Relaxed surfaces of ThCoGe2 (Cmcm)

Miller indices refer to the conventional cell with roughly a = 4.2 Å, b = 16.6 Å, c = 4.2 Å. A slab's termination, or an adsorbate's site, needn't be the most stable one. Unless it was free, the lattice is the bulk crystal's, which may come from another functional.

A (131) slab (8 Co, 16 Ge and 8 Th atoms), relaxed in r2SCAN:
32
Lattice="5.9602 0 0 1.5351 9.436 0 0 0 25.0282" pbc="T T F"
Co 5.192 4.074 8.401
Ge 4.993 6.385 8.434
Ge 6.826 8.17 8.351
Ge 0.878 2.452 8.512
Ge 3.456 2.531 8.495
Th 2.084 5.352 8.534
Th 3.722 9.142 8.941
Co 5.101 0.921 9.166
Co 2.171 2.856 10.572
Th 5.124 3.992 10.875
Ge 3.794 6.837 10.974
Ge 0.579 1.196 11.15
Ge 3.753 1.2 11.164
Ge 2.093 4.962 11.463
Th 6.711 7.862 11.505
Co 3.704 8.983 11.885
Co 5.147 1.419 13.143
Th 2.14 2.541 13.524
Ge 6.758 5.44 13.565
Ge 2.311 9.207 13.878
Ge 5.098 9.202 13.864
Ge 5.056 3.566 14.054
Th 3.726 6.41 14.153
Co 6.68 7.546 14.456
Co 2.215 0.046 15.862
Th 5.128 1.26 16.087
Th 6.766 5.051 16.494
Ge 5.395 7.871 16.533
Ge 2.012 7.95 16.516
Ge 3.857 4.017 16.594
Co 3.658 6.329 16.627
Ge 2.025 2.232 16.677

A (001) slab (6 Co, 12 Ge and 6 Th atoms), relaxed in r2SCAN:
24
Lattice="4.1932 0 0 2.0966 8.3102 0 0 0 26.2091" pbc="T T F"
Ge 4.193 4.068 7.645
Ge 2.097 0.574 7.761
Co 2.097 2.911 7.988
Th 2.097 6.351 8.005
Th 4.193 1.807 9.823
Co 4.193 5.292 9.857
Ge 4.193 7.59 9.938
Ge 2.097 4.115 10.002
Ge 2.097 0.713 12.042
Ge 4.193 4.153 12.006
Co 2.097 2.998 12.085
Th 2.096 6.446 12.097
Th 4.193 1.864 14.112
Co 4.193 5.312 14.124
Ge 2.097 4.158 14.204
Ge 4.193 7.597 14.167
Ge 4.193 4.195 16.207
Ge 2.097 0.72 16.272
Co 2.097 3.018 16.352
Th 2.097 6.503 16.386
Th 4.193 1.959 18.204
Co 4.193 5.399 18.221
Ge 4.193 7.736 18.448
Ge 2.097 4.242 18.565

A (110) slab (6 Co, 12 Ge and 6 Th atoms), relaxed in r2SCAN:
24
Lattice="4.2357 0 0 0 8.5706 0 0 0 26.9199" pbc="T T F"
Th 1.059 6.669 8.136
Ge 3.177 4.439 8.152
Ge 1.059 1.203 8.734
Co 1.059 3.509 8.765
Ge 3.177 8.496 9.729
Co 3.177 6.204 10.001
Ge 1.059 5.056 10.533
Th 3.177 2.795 10.81
Th 1.059 7.847 11.979
Ge 3.177 5.571 12.368
Co 1.059 4.464 12.785
Ge 1.059 2.189 13.075
Ge 3.177 0.889 13.845
Co 3.177 7.184 14.135
Ge 1.059 6.077 14.552
Th 3.177 3.801 14.941
Th 1.059 0.283 16.109
Ge 3.177 6.592 16.387
Co 1.059 5.443 16.919
Ge 1.059 3.152 17.191
Ge 3.177 1.874 18.186
Co 3.177 8.139 18.154
Th 3.177 4.979 18.784
Ge 1.059 7.209 18.768

A (010) slab (4 Co, 8 Ge and 4 Th atoms), relaxed in r2SCAN:
16
Lattice="4.1932 0 0 0 4.2357 0 0 0 30.8175" pbc="T T F"
Ge 0 3.177 7.911
Th 2.097 1.059 8.867
Co 0 3.177 10.193
Ge 0 1.059 11.26
Ge 2.097 3.177 11.262
Co 2.097 1.059 12.391
Th 0 3.177 13.609
Ge 2.097 1.059 14.684
Ge 2.097 3.177 16.134
Th 0 1.059 17.209
Co 2.097 3.177 18.426
Ge 2.097 1.059 19.556
Ge 0 3.177 19.557
Co 0 1.059 20.624
Th 2.097 3.177 21.951
Ge 0 1.059 22.907
